Relaxed structures from a DFT study of the etch step (*Si)2(*SiH)SiH + Br2(g) → (*Si)2(*SiH)SiBr + HBr(g) (Br2 replacing H) on Si(100)-(2×1), with one H on each dimer atom

They can include metastable forms and reference structures, such as a clean host or a free molecule. Learned potentials proposed many of the starting structures, and made any amorphous part.

A slab (Br2H24Si56), relaxed in r2SCAN+rVV10 with the first 32 atoms held:
82
Lattice="10.8715 0 0 0 10.8715 0 0 0 27.5" pbc="T T F"
H 0.806 0.806 6.005
H 6.239 0.804 6
H 1.912 1.912 6.005
H 7.35 1.914 6
H 3.524 3.524 6.005
H 8.957 3.522 6
H 4.63 4.63 6.005
H 10.068 4.632 6
H 0.804 6.239 6
H 6.242 6.242 6.005
H 7.348 7.348 6.005
H 1.914 7.35 6
H 3.522 8.957 6
H 8.959 8.959 6.005
H 4.632 10.068 6
H 10.066 10.066 6.005
Si 0 0 6.928
Si 5.436 0 6.928
Si 2.718 2.718 6.928
Si 8.154 2.718 6.928
Si 0 5.436 6.928
Si 5.436 5.436 6.928
Si 2.718 8.154 6.928
Si 8.154 8.154 6.928
Si 4.077 1.359 8.287
Si 9.513 1.359 8.287
Si 1.359 4.077 8.287
Si 6.795 4.077 8.287
Si 4.077 6.795 8.287
Si 9.513 6.795 8.287
Si 1.359 9.513 8.287
Si 6.795 9.513 8.287
Si 8.131 0.023 9.644
Si 5.459 2.695 9.641
Si 10.849 2.739 9.644
Si 8.177 5.412 9.643
Si 2.695 5.461 9.643
Si 0.024 8.131 9.643
Si 5.411 8.177 9.643
Si 2.74 10.848 9.644
Si 1.358 1.356 10.92
Si 4.075 4.075 10.914
Si 6.792 6.793 10.915
Si 9.517 9.515 10.919
Si 6.793 1.359 11.081
Si 9.514 4.076 11.083
Si 1.362 6.799 11.085
Si 4.075 9.512 11.086
Si 2.718 2.719 12.23
Si 5.435 5.432 12.23
Si 8.155 8.151 12.228
Si 0.006 10.867 12.243
Si 5.428 0.006 12.482
Si 8.155 2.713 12.481
Si 0.005 5.437 12.479
Si 2.715 8.16 12.494
Si 9.59 1.283 13.725
Si 3.994 1.438 13.727
Si 1.438 4.004 13.721
Si 6.714 4.142 13.72
Si 4.143 6.709 13.724
Si 9.445 6.874 13.717
Si 6.881 9.455 13.714
Si 1.286 9.592 13.75
Si 0.502 2.223 14.94
Si 4.928 3.221 14.948
Si 7.67 5.919 14.931
Si 5.973 7.625 14.878
Si 2.205 0.525 14.958
Si 3.224 4.923 14.954
Si 10.363 8.655 14.955
Si 8.667 10.365 14.95
H 0.12 2.608 16.331
H 5.312 2.841 16.339
H 2.839 5.299 16.345
H 8.021 5.571 16.339
H 5.668 7.999 16.328
H 10.721 8.257 16.346
H 8.272 10.742 16.34
H 2.577 0.197 16.36
Br 3.855 8.428 17.274
Br 1.977 8.958 18.598

A slab (Br2H24Si56), relaxed in r2SCAN+rVV10 with the first 32 atoms held:
82
Lattice="10.8715 0 0 0 10.8715 0 0 0 27.5" pbc="T T F"
H 0.806 0.806 6.005
H 6.239 0.804 6
H 1.912 1.912 6.005
H 7.35 1.914 6
H 3.524 3.524 6.005
H 8.957 3.522 6
H 4.63 4.63 6.005
H 10.068 4.632 6
H 0.804 6.239 6
H 6.242 6.242 6.005
H 7.348 7.348 6.005
H 1.914 7.35 6
H 3.522 8.957 6
H 8.959 8.959 6.005
H 4.632 10.068 6
H 10.066 10.066 6.005
Si 0 0 6.928
Si 5.436 0 6.928
Si 2.718 2.718 6.928
Si 8.154 2.718 6.928
Si 0 5.436 6.928
Si 5.436 5.436 6.928
Si 2.718 8.154 6.928
Si 8.154 8.154 6.928
Si 4.077 1.359 8.287
Si 9.513 1.359 8.287
Si 1.359 4.077 8.287
Si 6.795 4.077 8.287
Si 4.077 6.795 8.287
Si 9.513 6.795 8.287
Si 1.359 9.513 8.287
Si 6.795 9.513 8.287
Si 8.13 0.023 9.643
Si 5.457 2.695 9.644
Si 10.849 2.741 9.643
Si 8.179 5.412 9.643
Si 2.695 5.458 9.644
Si 0.024 8.129 9.643
Si 5.413 8.177 9.641
Si 2.74 10.849 9.644
Si 1.362 1.363 10.919
Si 4.074 4.076 10.92
Si 6.794 6.793 10.913
Si 9.511 9.51 10.915
Si 6.794 1.36 11.083
Si 9.518 4.08 11.085
Si 1.358 6.793 11.086
Si 4.076 9.511 11.081
Si 10.87 0 12.228
Si 2.713 2.724 12.243
Si 5.437 5.435 12.23
Si 8.15 8.152 12.231
Si 5.431 0.001 12.481
Si 8.155 2.723 12.479
Si 0.007 5.433 12.495
Si 2.724 8.147 12.483
Si 9.593 1.29 13.716
Si 4.001 1.436 13.725
Si 6.723 4.156 13.72
Si 4.157 6.712 13.726
Si 9.427 6.862 13.725
Si 6.861 9.432 13.719
Si 1.3 9.597 13.716
Si 1.439 4.004 13.751
Si 4.941 3.219 14.939
Si 5.939 7.646 14.947
Si 10.343 8.69 14.882
Si 8.638 10.387 14.931
Si 2.211 0.513 14.95
Si 0.501 2.209 14.955
Si 3.245 4.923 14.957
Si 7.641 5.942 14.954
H 2.587 0.121 16.34
H 0.101 2.565 16.345
H 5.325 2.838 16.33
H 8.015 5.556 16.344
H 5.559 8.029 16.338
H 10.713 8.383 16.331
H 8.287 10.741 16.337
H 2.92 5.296 16.359
Br 0.274 6.562 17.287
Br 0.827 4.682 18.593
